Relaxed structures: I41/amd Mg2NF(001) on I-42d MgGeAs2(001)

2 cells of Mg2NF(001) on 1 of MgGeAs2(001), with [1-10] along [100]; the film is strained by +1.1% and +1.1% in the plane and −0.9% along its normal. The learned potential PET-MAD placed the film on the substrate, for up to three pairs of terminations. DFT then relaxed up to 6 Å on each side of the interface, with the rest of the substrate held and the rest of the film rigid, and the same atoms of each slab alone.

The interface (16 As, 16 F, 8 Ge, 40 Mg and 16 N atoms), relaxed in r2SCAN+rVV10:
96
Lattice="5.9442 0 0 0 5.9442 0 0 0 56" pbc="T T F"
As 3.683 4.065 7.434
Mg 5.734 3.307 8.777
Ge 3.319 5.505 9.143
As 4.549 1.358 10.217
As 1.437 4.604 10.326
Ge 0.002 0.025 11.729
Mg 2.975 2.927 11.655
As 1.339 1.486 13.084
As 4.605 4.458 13.084
Mg 2.972 0 14.467
Ge 0 2.972 14.467
As 4.458 1.633 15.851
As 1.486 4.311 15.851
Mg 0 0 17.235
Ge 2.972 2.972 17.235
As 1.633 1.486 18.619
As 4.311 4.458 18.619
Ge 2.972 0 20.003
Mg 0 2.972 20.003
As 4.458 1.339 21.387
As 1.486 4.605 21.387
Ge 0 0 22.77
Mg 2.972 2.972 22.77
As 1.381 1.484 24.111
As 4.599 4.432 24.178
Ge 0.045 2.93 25.512
Mg 2.899 5.918 25.555
As 4.539 1.534 26.882
As 1.295 4.402 27.041
Ge 3.212 3.229 28.034
Mg 5.203 5.434 28.698
As 2.393 1.292 29.263
Mg 3.762 3.568 30.653
N 5.268 5.048 30.969
Mg 0.763 0.592 31.087
N 2.276 2.106 31.187
F 5.251 2.086 31.255
Mg 3.778 0.572 31.39
Mg 0.785 3.565 31.381
F 2.282 5.017 31.474
Mg 2.314 2.085 33.247
Mg 5.216 4.993 33.195
F 0.784 0.568 33.311
N 3.783 0.569 33.545
N 0.775 3.539 33.544
F 3.764 3.545 33.561
Mg 2.279 5.025 33.821
Mg 5.249 2.058 33.867
Mg 3.764 0.569 35.645
Mg 0.792 3.541 35.645
F 2.279 2.054 35.999
N 5.251 2.055 36
N 2.279 5.027 36
F 5.251 5.027 35.999
Mg 0.793 0.569 36.356
Mg 3.765 3.541 36.356
Mg 5.25 2.054 38.119
Mg 2.278 5.026 38.119
N 0.793 0.569 38.475
F 3.764 0.57 38.475
F 0.792 3.542 38.475
N 3.765 3.541 38.475
Mg 2.278 2.055 38.83
Mg 5.25 5.027 38.83
Mg 0.792 0.569 40.592
Mg 3.764 3.541 40.592
N 2.279 2.055 40.947
F 5.251 2.054 40.946
F 2.279 5.027 40.946
N 5.251 5.027 40.947
Mg 3.765 0.569 41.303
Mg 0.793 3.541 41.303
Mg 2.278 2.054 43.066
Mg 5.25 5.026 43.066
F 0.792 0.57 43.422
N 3.765 0.569 43.422
N 0.793 3.541 43.422
F 3.764 3.542 43.422
Mg 5.25 2.055 43.777
Mg 2.278 5.027 43.777
Mg 3.763 0.57 45.526
Mg 0.791 3.542 45.526
F 2.279 2.056 45.857
N 5.25 2.056 45.892
N 2.278 5.028 45.892
F 5.251 5.028 45.857
Mg 0.792 0.57 46.25
Mg 3.764 3.542 46.25
Mg 5.248 2.055 48.086
Mg 2.276 5.027 48.086
N 0.79 0.57 48.346
N 3.762 3.542 48.346
F 3.763 0.569 48.519
F 0.791 3.542 48.519
Mg 2.275 2.055 48.624
Mg 5.247 5.028 48.624

The strained slab of I41/amd Mg2NF(001) alone (16 F, 32 Mg and 16 N atoms), relaxed in r2SCAN+rVV10:
64
Lattice="5.9442 0 0 0 5.9442 0 0 0 32" pbc="T T F"
Mg 0.779 0.554 7.093
Mg 3.751 3.526 7.093
F 5.237 2.04 7.224
F 2.265 5.012 7.223
N 2.265 2.039 7.352
N 5.237 5.011 7.352
Mg 3.751 0.554 7.631
Mg 0.779 3.526 7.631
Mg 2.266 2.04 9.458
Mg 5.237 5.012 9.458
F 0.78 0.554 9.8
N 3.752 0.554 9.81
N 0.78 3.526 9.81
F 3.752 3.526 9.801
Mg 5.238 2.039 10.175
Mg 2.266 5.012 10.175
Mg 3.751 0.554 11.936
Mg 0.779 3.526 11.936
F 2.267 2.039 12.29
N 5.238 2.04 12.291
N 2.266 5.012 12.291
F 5.239 5.012 12.29
Mg 0.78 0.554 12.648
Mg 3.752 3.526 12.648
Mg 5.238 2.039 14.41
Mg 2.265 5.011 14.41
N 0.78 0.554 14.766
F 3.752 0.555 14.766
F 0.78 3.527 14.766
N 3.753 3.526 14.766
Mg 2.266 2.04 15.121
Mg 5.238 5.012 15.121
Mg 0.779 0.554 16.883
Mg 3.751 3.526 16.883
N 2.266 2.04 17.238
F 5.239 2.039 17.237
F 2.267 5.012 17.237
N 5.238 5.012 17.238
Mg 3.752 0.554 17.594
Mg 0.78 3.526 17.594
Mg 2.265 2.039 19.357
Mg 5.238 5.011 19.357
F 0.78 0.555 19.713
N 3.753 0.554 19.713
N 0.78 3.526 19.713
F 3.752 3.527 19.713
Mg 5.238 2.04 20.068
Mg 2.266 5.012 20.068
Mg 3.75 0.555 21.817
Mg 0.778 3.527 21.817
F 2.266 2.041 22.148
F 5.239 5.013 22.148
N 5.238 2.041 22.183
N 2.265 5.013 22.183
Mg 0.78 0.555 22.541
Mg 3.752 3.527 22.541
Mg 5.236 2.04 24.377
Mg 2.264 5.012 24.377
N 0.777 0.555 24.637
N 3.749 3.527 24.637
F 3.751 0.554 24.81
F 0.778 3.526 24.81
Mg 2.262 2.04 24.915
Mg 5.235 5.013 24.915
